Relaxed structures from a DFT study of gaseous PH2Ph; name: phenylphosphine

They can include metastable forms and fragments. An ion may have rearranged or come apart. Learned potentials proposed many of the starting structures.

The neutral form of PH2Ph (6 C, 7 H and 1 P atoms, singlet), relaxed in ωB97X-D3(BJ):
14
pbc="F F F"
P 1.802 0.492 -1.947
H 0.869 0.818 -2.967
H 2.048 1.851 -1.617
C 0.713 -1.122 0.039
C -0.171 -1.469 1.065
C -1.17 -0.579 1.455
C -1.286 0.66 0.816
C -0.405 1.004 -0.208
C 0.605 0.115 -0.609
H 1.5 -1.82 -0.264
H -0.074 -2.439 1.562
H -1.861 -0.847 2.259
H -2.068 1.362 1.12
H -0.501 1.973 -0.705

The cation of PH2Ph (6 C, 7 H and 1 P atoms, charge +1, doublet), relaxed in ωB97X-D3(BJ):
14
pbc="F F F"
P 1.706 0.827 -1.728
H 2.068 -0.215 -2.597
H 1.169 1.884 -2.481
C 0.624 -1.074 -0.087
C -0.265 -1.497 0.884
C -1.188 -0.588 1.431
C -1.229 0.752 1.009
C -0.349 1.195 0.038
C 0.569 0.274 -0.541
H 1.35 -1.773 -0.513
H -0.249 -2.534 1.227
H -1.884 -0.929 2.203
H -1.953 1.442 1.447
H -0.369 2.238 -0.292
